Relaxed structures from a DFT study of gaseous GaMe3(NH3); name: amminetrimethylgallium

They can include metastable forms and fragments. An ion may have rearranged or come apart. Learned potentials proposed many of the starting structures.

The neutral form of GaMe3(NH3) (3 C, 1 Ga, 12 H and 1 N atoms, singlet), relaxed in ωB97X-D3(BJ):
17
pbc="F F F"
Ga -0.003 -0.261 0.209
C 1.363 -1.383 -0.708
H 1.515 -2.33 -0.163
H 1.063 -1.653 -1.735
H 2.347 -0.886 -0.762
C -1.918 -0.772 0.007
H -2.602 0.036 0.32
H -2.153 -1.648 0.635
H -2.171 -1.047 -1.031
C 0.537 0.693 1.872
H 1.534 1.158 1.784
H -0.181 1.482 2.155
H 0.588 -0.009 2.722
N 0.018 1.447 -1.159
H -0.222 1.152 -2.1
H 0.938 1.873 -1.182
H -0.653 2.149 -0.863

The cation of GaMe3(NH3) (3 C, 1 Ga, 12 H and 1 N atoms, charge +1, doublet), relaxed in ωB97X-D3(BJ):
17
pbc="F F F"
Ga -0.294 0.063 0.338
C 1.319 -1.455 -0.595
H 1.192 -2.225 0.174
H 0.853 -1.631 -1.571
H 2.212 -0.825 -0.54
C -1.907 -0.899 -0.154
H -2.789 -0.285 0.095
H -1.984 -1.842 0.406
H -1.942 -1.128 -1.23
C 0.751 0.682 1.854
H 1.738 1.061 1.55
H 0.21 1.498 2.361
H 0.898 -0.128 2.583
N -0.082 1.566 -1.125
H -0.321 1.248 -2.064
H 0.857 1.958 -1.163
H -0.71 2.343 -0.918

The anion of GaMe3(NH3) (3 C, 1 Ga, 12 H and 1 N atoms, charge -1, doublet), relaxed in ωB97X-D3(BJ):
17
pbc="F F F"
Ga 0.556 1.26 -0.097
C -0.267 0.36 -1.734
H -0.069 -0.731 -1.707
H 0.175 0.751 -2.667
H -1.359 0.515 -1.794
C -0.357 0.659 1.627
H -1.45 0.818 1.6
H -0.164 -0.419 1.804
H 0.036 1.211 2.499
C 2.54 0.811 -0.005
H 3.078 1.128 -0.916
H 2.665 -0.286 0.095
H 3.033 1.286 0.862
N -2.392 -1.939 0.109
H -2.175 -1.294 0.864
H -2.129 -1.436 -0.735
H -1.719 -2.694 0.195
